Relaxed surfaces of CaNaPr6In16Ni16 (C2/m)

Miller indices refer to the conventional cell with roughly a = 10.0 Å, b = 8.3 Å, c = 19.6 Å, beta = 103.7°. A slab's termination, or an adsorbate's site, needn't be the most stable one. Unless it was free, the lattice is the bulk crystal's, which may come from another functional.

A (001) slab (1 Ca, 16 In, 1 Na, 16 Ni and 6 Pr atoms), relaxed in PBEsol with the first 20 atoms held:
40
Lattice="6.4262 0 0 -1.387 6.2747 0 0 0 33.6303" pbc="T T F"
Pr 0.296 2.349 12.676
Pr 2.809 5.479 12.676
In 3.51 2.342 14.134
In -0.399 5.481 14.14
Ni 5.467 0.77 14.892
Ni 1.562 3.906 14.888
Ni 3.183 0.024 15.338
Ni 5.703 3.161 15.338
In 1.24 1.586 16.079
In 3.758 4.722 16.079
Pr 4.453 1.585 17.55
Pr 0.547 4.722 17.55
In 1.24 1.583 19.022
In 3.761 4.722 19.022
Ni 3.204 0.008 19.763
Ni 5.723 3.145 19.763
Ni 3.439 2.399 20.209
Ni -0.469 5.538 20.213
In 5.396 0.827 20.966
In 1.492 3.963 20.961
Na 2.668 3.018 7.925
Ca -1.244 6.16 8.115
In -0.65 3.087 9.202
In 1.885 6.243 9.202
Ni 1.305 1.541 10.031
Ni 3.816 4.668 10.031
Ni 1.546 3.919 10.45
Ni 5.452 0.782 10.47
In 3.505 2.346 11.194
In -0.399 5.481 11.219
Pr 2.176 0.832 22.454
Pr 4.696 3.97 22.454
In 5.407 0.819 23.921
In 1.5 3.956 23.918
Ni 3.448 2.392 24.682
Ni -0.459 5.529 24.682
Ni 1.184 1.63 25.024
Ni 3.703 4.767 25.024
In 3.13 0.066 25.839
In 5.651 3.204 25.839

A (001) slab (2 Ca, 32 In, 2 Na, 32 Ni and 12 Pr atoms), relaxed in PBEsol:
80
Lattice="8.0477 0 0 0 10.0209 0 0 0 35.1008" pbc="T T F"
Na 0 4.834 7.912
Ca 0 9.868 8.117
In 2.006 2.477 9.249
In 6.042 2.477 9.249
In 2.021 7.477 9.222
In 6.026 7.477 9.222
Ni 2.022 9.991 10.043
Ni 6.025 9.991 10.043
Ni 2.016 4.988 10.057
Ni 6.032 4.988 10.057
Ni 4.024 1.248 10.424
Ni 0 6.271 10.44
Ni 4.024 6.262 10.403
Ni 0 1.26 10.496
In 0 3.779 11.215
In 4.024 3.76 11.161
In 0 8.776 11.239
In 4.024 8.759 11.166
Pr 2.028 1.253 12.672
Pr 6.02 1.253 12.672
Pr 2.014 6.26 12.656
Pr 6.034 6.26 12.656
In 4.024 3.763 14.133
In 4.024 8.769 14.132
In 0 3.764 14.152
In 0 8.774 14.159
Ni 4.024 1.248 14.889
Ni 0 1.254 14.904
Ni 0 6.26 14.904
Ni 4.024 6.257 14.893
Ni 2.014 2.551 15.342
Ni 6.034 2.551 15.342
Ni 2.016 7.56 15.339
Ni 6.032 7.56 15.339
In 2.017 0.034 16.082
In 6.03 0.034 16.082
In 2.016 5.044 16.082
In 6.032 5.044 16.082
Pr 0 7.541 17.549
Pr 4.024 7.539 17.549
Pr 0 2.532 17.552
Pr 4.024 2.531 17.552
In 2.006 0.017 19.019
In 6.041 0.017 19.019
In 2.008 5.028 19.019
In 6.04 5.028 19.019
Ni 2.008 2.512 19.761
Ni 6.04 2.512 19.761
Ni 2.01 7.52 19.759
Ni 6.038 7.52 19.759
Ni 0 3.815 20.208
Ni 4.024 3.811 20.197
Ni 0 8.824 20.212
Ni 4.024 8.818 20.197
In 4.024 1.297 20.941
In 4.024 6.308 20.949
In 0 1.302 20.969
In 0 6.309 20.968
Pr 2.01 3.812 22.445
Pr 6.038 3.812 22.445
Pr 1.996 8.819 22.428
Pr 6.051 8.819 22.428
In 0 1.312 23.935
In 4.024 1.295 23.861
In 0 6.312 23.939
In 4.024 6.292 23.886
Ni 4.024 8.812 24.604
Ni 0 3.81 24.698
Ni 4.024 3.8 24.661
Ni 0 8.823 24.677
Ni 2.008 5.083 25.043
Ni 6.04 5.083 25.043
Ni 2.002 0.081 25.058
Ni 6.046 0.081 25.058
In 2.003 2.594 25.879
In 6.045 2.594 25.879
In 2.018 7.595 25.852
In 6.03 7.595 25.852
Ca 4.024 0.204 26.984
Na 4.024 5.238 27.189
